Relaxed point defects in LaIrO3 (Pnma)

Each is one defect in a periodic cell, named by the atoms that it adds and removes. Nearby atoms may have rearranged, and its site needn't be the most stable one. Unless it was free, the lattice is the bulk crystal's, which may come from another functional.

One interstitial H atom (HIr16La16O48, charge +1), loosely relaxed in r2SCAN:
81
Lattice="0 0 10.8977 -5.8943 -7.9287 5.4488 5.8943 -7.9287 5.4488" pbc="T T T"
Ir 2.929 -3.967 2.744
La -0.442 -2.014 2.893
O 1.152 -3.568 3.765
O -1.803 -3.578 4.488
O -0.121 -5.953 4.887
Ir 0.007 -7.932 5.477
Ir 0.007 -3.974 5.478
Ir -0.012 -0.02 5.452
La 3.353 -5.955 5.612
La -2.402 -5.951 5.682
O 0.172 -1.991 6.043
O -4.129 -7.51 6.461
O 1.79 -7.51 6.482
O 1.792 -4.393 6.48
O -1.142 -7.535 7.21
O 4.718 -7.517 7.172
O -1.14 -4.365 7.213
O -2.797 -9.916 7.611
O 3.116 -9.942 7.628
La 0.448 -5.953 8.092
Ir 2.915 -11.919 8.232
Ir -2.961 -7.933 8.182
Ir 2.946 -7.949 8.192
La -0.45 -9.903 8.306
La -0.45 -2.001 8.307
O 2.793 -5.953 8.743
O -3.125 -5.953 8.764
O 1.113 -11.486 9.195
O -4.748 -8.347 9.186
O 1.148 -8.348 9.215
O 1.153 -3.555 9.218
O -1.814 -11.487 9.909
O 4.099 -8.37 9.902
O -1.807 -8.339 9.904
O -1.807 -3.567 9.904
H 1.052 -13.891 10.224
O 0.078 -13.882 10.345
O -0.143 -5.953 10.354
La -3.375 -9.907 10.805
La 2.503 -9.922 10.793
Ir -0.023 -11.849 10.918
Ir -0.02 -7.938 10.926
Ir -0.02 -3.968 10.927
Ir -0.023 -0.058 10.921
La -2.495 -5.954 11.028
La 3.324 -5.956 11.017
O 0.129 -9.908 11.514
O 0.132 -1.998 11.516
O 1.77 -12.317 11.906
O -4.11 -7.523 11.922
O 1.772 -7.536 11.93
O 1.769 -4.379 11.933
O -1.177 -12.321 12.616
O 4.691 -7.537 12.597
O -1.186 -4.403 12.65
O -1.187 -7.507 12.651
O -2.779 -9.894 13.078
O 3.097 -9.919 13.059
La 0.419 -13.881 13.544
La 0.44 -5.956 13.511
Ir -2.948 -11.886 13.64
Ir 2.933 -11.9 13.631
Ir 2.93 -7.94 13.643
Ir -2.979 -7.916 13.682
La -0.443 -9.891 13.79
O 2.813 -5.953 14.236
O -3.26 -5.954 14.343
O 1.144 -11.491 14.633
O -4.783 -8.346 14.645
O 1.152 -8.34 14.662
O -1.797 -11.467 15.351
O -1.803 -8.331 15.387
O 4.076 -8.348 15.364
O -0.213 -13.882 15.806
La -3.389 -9.912 16.246
Ir -0.014 -11.886 16.349
La 2.515 -9.929 16.255
O 0.169 -9.915 16.939
O 1.785 -12.31 17.368
O -1.205 -12.3 18.044
La 0.396 -13.882 18.735

One interstitial H atom (HIr16La16O48, charge -1), loosely relaxed in r2SCAN:
81
Lattice="0 0 10.8977 -5.8943 -7.9287 5.4488 5.8943 -7.9287 5.4488" pbc="T T T"
La -0.418 -1.968 2.761
O 1.136 -3.558 3.693
O -1.76 -3.56 4.378
O -0.143 -5.938 4.845
Ir 0.006 -7.915 5.446
Ir -0.005 -3.957 5.431
La -2.505 -5.967 5.558
La 3.332 -5.919 5.576
O 0.1 -1.96 6.012
O -4.238 -7.428 6.197
O 1.74 -7.467 6.5
O 1.766 -4.353 6.477
O 4.698 -7.508 7.078
O -1.139 -7.491 7.156
O -1.152 -4.358 7.154
O -2.791 -9.875 7.558
O 3.133 -9.904 7.583
Ir -2.995 -7.867 8.096
La 0.405 -5.936 8.102
Ir -2.941 -11.861 8.152
Ir 2.939 -7.924 8.166
La -0.458 -1.979 8.294
La -0.471 -9.868 8.37
O -3.142 -5.896 8.734
O 2.751 -5.938 8.729
O -4.786 -8.302 9.101
O 1.171 -11.452 9.169
O 1.153 -3.541 9.169
O 1.191 -8.343 9.275
H -2.104 -8.055 9.368
O 4.157 -8.347 9.819
O -1.819 -11.511 9.9
O -1.814 -3.597 9.886
O -0.274 -13.818 10.236
O -1.506 -8.746 10.442
O -0.139 -6.017 10.418
La -3.431 -9.918 10.753
La 2.628 -9.919 10.757
Ir 0.017 -11.868 10.896
Ir -0.005 -3.971 10.872
La -2.493 -5.997 10.995
La 3.427 -5.846 10.975
Ir 0.164 -7.988 11.114
O 0.109 -1.949 11.361
O 0.431 -9.964 11.63
O 1.808 -12.311 11.875
O -4.077 -7.533 11.861
O 1.942 -7.347 11.917
O 1.817 -4.281 11.854
O -1.163 -12.296 12.604
O 4.747 -7.47 12.573
O -1.166 -4.386 12.575
O -1.086 -7.5 12.743
O -2.787 -9.901 13.036
O 3.141 -9.872 13.034
La 0.441 -13.894 13.409
La 0.485 -5.902 13.476
Ir -2.948 -11.871 13.624
Ir 2.937 -11.868 13.596
Ir -2.941 -7.917 13.611
Ir 2.972 -7.887 13.612
Ir -2.947 -3.966 13.588
La -0.445 -9.874 13.775
O -3.127 -5.936 14.18
O 2.811 -5.91 14.202
O -4.786 -8.301 14.516
O 1.153 -11.461 14.608
O 1.189 -8.329 14.633
O -1.789 -11.424 15.338
O 4.013 -8.397 15.319
O -1.808 -8.301 15.354
O -0.138 -13.844 15.705
La 2.493 -9.935 16.219
La -3.418 -9.835 16.207
Ir 5.809 -7.885 16.205
Ir 0.005 -15.83 16.303
Ir 0.01 -11.867 16.334
O 0.165 -9.894 16.966
O 1.799 -12.329 17.322
O -1.136 -12.247 18.067
La 0.433 -13.859 18.912
